Relaxed point defects in Ca2Nb3Ge4 (Pnma)

Each is one defect in a periodic cell, named by the atoms that it adds and removes. Nearby atoms may have rearranged, and its site needn't be the most stable one. Unless it was free, the lattice is the bulk crystal's, which may come from another functional.

One Ca vacancy (Ca15Ge32Nb24), relaxed in r2SCAN:
71
Lattice="-7.0128 0 7.2336 0 0 14.4673 0 13.6606 28.9345" pbc="T T T"
Ge -1.087 0.599 3.861
Ge -4.745 0.601 7.044
Ca -3.486 1.285 9.611
Nb -1.08 3.407 11.014
Ge -1.136 0.583 11.146
Ge -3.732 3.409 11.716
Nb -5.868 1.757 12.102
Nb -2.312 5.057 13.236
Nb -2.324 1.736 13.271
Ge -0.205 3.352 13.641
Ge -4.675 0.579 14.185
Nb -4.565 3.399 14.332
Ge -1.997 3.402 15.443
Ca -6.994 1.279 15.722
Ca -3.458 1.282 16.828
Ca -3.472 5.542 16.835
Ge -5.562 3.407 17.128
Nb -1.069 3.431 18.233
Ge -1.133 6.258 18.361
Ge -3.726 3.432 18.944
Nb -5.811 1.744 19.334
Nb -5.867 5.057 19.356
Nb -2.362 1.752 20.44
Nb -2.329 5.088 20.446
Ca -0.025 8.115 20.455
Ge -0.227 3.414 20.849
Ge -4.637 6.247 21.412
Nb -4.588 3.377 21.557
Ge -2.369 7.419 21.982
Ge -2.06 3.416 22.654
Ca -6.972 5.549 22.942
Ca -3.497 5.522 24.073
Nb -1.158 8.581 24.075
Ge -5.616 3.309 24.319
Ge -5.87 7.409 25.046
Ge -1.141 6.239 25.594
Ge -1.437 10.269 26.285
Nb -5.85 5.067 26.573
Ca -3.52 8.105 26.56
Ca -0.022 8.111 27.686
Ca -0.034 12.446 27.767
Ge -4.951 10.243 27.965
Ge -4.635 6.236 28.653
Nb -2.426 10.242 29.061
Ge -2.368 7.411 29.208
Ge -6.796 10.237 29.788
Ca -6.986 5.542 30.178
Nb -4.665 8.586 30.191
Nb -4.706 11.901 30.194
Nb -1.153 8.597 31.29
Nb -1.145 11.952 31.273
Ge -3.271 10.264 31.678
Ge -5.869 7.403 32.275
Nb -5.931 10.242 32.404
Ge -1.444 10.263 33.488
Ca -3.524 8.122 33.787
Ca -3.541 12.396 33.795
Ca -0.021 12.378 34.915
Ge -4.959 10.251 35.201
Nb -2.425 10.253 36.308
Ge -2.386 13.1 36.427
Ge -6.79 10.251 37.013
Nb -4.679 8.584 37.417
Nb -4.651 11.895 37.427
Nb -1.177 11.909 38.509
Ge -3.276 10.232 38.928
Ge -5.89 13.166 39.396
Nb -5.929 10.224 39.624
Ca -3.556 12.388 40.987
Ge -2.461 13.036 43.662
Ge -5.894 13.07 46.756

One Nb vacancy (Ca16Ge32Nb23), relaxed in r2SCAN:
71
Lattice="-7.0128 0 7.2336 0 0 14.4673 0 13.6606 28.9345" pbc="T T T"
Ge -1.149 0.563 3.892
Ge -4.664 0.577 6.93
Ca -3.473 1.278 9.564
Nb -1.05 3.371 10.992
Ge -1.054 0.606 11.091
Ge -3.667 3.269 11.774
Nb -5.897 1.742 12.107
Nb -2.348 5.002 13.26
Ge -0.221 3.445 13.561
Ge -4.623 0.588 14.189
Nb -4.617 3.422 14.293
Ge -2.098 3.505 15.493
Ca -6.983 1.271 15.665
Ca -0.029 1.29 15.658
Ca -3.502 1.282 16.845
Ca -3.498 5.601 16.874
Ge -5.589 3.442 17.104
Nb -1.104 3.391 18.194
Ge -1.118 6.238 18.383
Ge -3.733 3.437 18.936
Nb -5.836 1.777 19.301
Nb -5.832 5.095 19.322
Nb -2.357 1.754 20.424
Nb -2.361 5.082 20.436
Ca -0.019 8.116 20.464
Ge -0.246 3.416 20.827
Ge -4.641 6.243 21.435
Nb -4.602 3.397 21.559
Ge -2.37 7.405 21.981
Ge -2.07 3.42 22.643
Ca -6.989 5.54 22.946
Ca -3.487 5.519 24.094
Nb -1.171 8.577 24.065
Ge -5.553 3.41 24.388
Ge -5.867 7.41 25.049
Ge -1.149 6.236 25.618
Ge -1.448 10.226 26.289
Nb -5.831 5.053 26.581
Ca -3.521 8.091 26.564
Ca -0.011 8.105 27.698
Ca -0.015 12.363 27.681
Ge -4.944 10.235 27.966
Ge -4.632 6.239 28.653
Nb -2.419 10.208 29.056
Ge -2.347 7.407 29.228
Ge -6.803 10.253 29.805
Ca -7.011 5.578 30.166
Nb -4.67 8.585 30.179
Nb -4.669 11.898 30.179
Nb -1.144 8.58 31.302
Nb -1.148 11.911 31.286
Ge -3.269 10.239 31.678
Ge -5.883 7.432 32.27
Nb -5.933 10.25 32.403
Ge -1.439 10.243 33.509
Ca -3.527 8.116 33.796
Ca -3.525 12.37 33.787
Ca -0.012 12.364 34.921
Ge -4.942 10.244 35.209
Nb -2.428 10.238 36.311
Ge -2.367 13.069 36.441
Ge -6.784 10.246 37.02
Nb -4.662 8.589 37.428
Nb -4.664 11.907 37.429
Nb -1.192 11.925 38.571
Ge -3.281 10.25 38.937
Ge -5.851 13.099 39.492
Nb -5.926 10.227 39.638
Ca -3.514 12.418 41.036
Ge -2.407 12.977 43.71
Ge -5.871 13.07 46.707

One Ge vacancy (Ca16Ge31Nb24, net moment 1.9 μB), relaxed in r2SCAN:
71
Lattice="-7.0128 0 7.2336 0 0 14.4673 0 13.6606 28.9345" pbc="T T T"
Ge -1.096 0.603 3.863
Ge -4.649 0.601 6.939
Ca -0.003 1.271 8.478
Ca -3.543 1.337 9.61
Nb -1.127 3.415 10.974
Ge -1.171 0.578 11.116
Ge -3.814 3.415 11.723
Nb -5.861 1.779 12.207
Nb -2.342 1.754 13.198
Nb -2.342 5.076 13.198
Ge -0.24 3.415 13.579
Ge -4.642 0.577 14.199
Nb -4.625 3.415 14.362
Ge -2.06 3.415 15.41
Ca -3.476 1.277 16.829
Ca -3.476 5.553 16.829
Ge -5.588 3.415 17.093
Nb -1.065 3.415 18.283
Ge -1.096 6.228 18.33
Ge -3.728 3.415 18.879
Nb -5.862 1.757 19.297
Nb -5.862 5.073 19.297
Nb -2.337 1.766 20.405
Nb -2.337 5.065 20.405
Ca -0.024 8.112 20.461
Ge -0.253 3.415 20.891
Nb -4.581 3.415 21.42
Ge -4.649 6.229 21.406
Ge -2.375 7.393 21.981
Ge -2.107 3.415 22.655
Ca -6.975 1.32 22.924
Ca -6.975 5.511 22.924
Ca -0.003 5.56 22.945
Ca -3.543 5.493 24.077
Nb -1.177 8.588 24.054
Ge -5.869 7.388 25.046
Ge -1.171 6.253 25.584
Ge -1.443 10.245 26.27
Ca -3.528 8.111 26.557
Nb -5.861 5.052 26.674
Ca -0.019 8.11 27.682
Ca -0.019 12.381 27.682
Ge -4.945 10.245 27.971
Ge -4.642 6.253 28.666
Nb -2.417 10.245 29.069
Ge -2.356 7.412 29.212
Ge -6.784 10.245 29.793
Nb -4.661 8.587 30.186
Nb -4.661 11.904 30.186
Nb -1.143 8.586 31.291
Nb -1.143 11.905 31.291
Ge -3.266 10.245 31.685
Ge -5.878 7.415 32.261
Nb -5.921 10.245 32.403
Ge -1.438 10.245 33.507
Ca -3.525 8.108 33.785
Ca -3.525 12.383 33.785
Ca -0.024 12.379 34.928
Ge -4.944 10.245 35.208
Nb -2.424 10.245 36.311
Ge -2.375 13.098 36.448
Ge -6.778 10.245 37.018
Nb -4.669 8.571 37.417
Nb -4.669 11.92 37.417
Nb -1.177 11.903 38.522
Ge -3.289 10.245 38.92
Ge -5.869 13.103 39.513
Nb -5.929 10.245 39.637
Ca -3.528 12.38 41.025
Ge -2.356 13.079 43.679
Ge -5.878 13.075 46.729
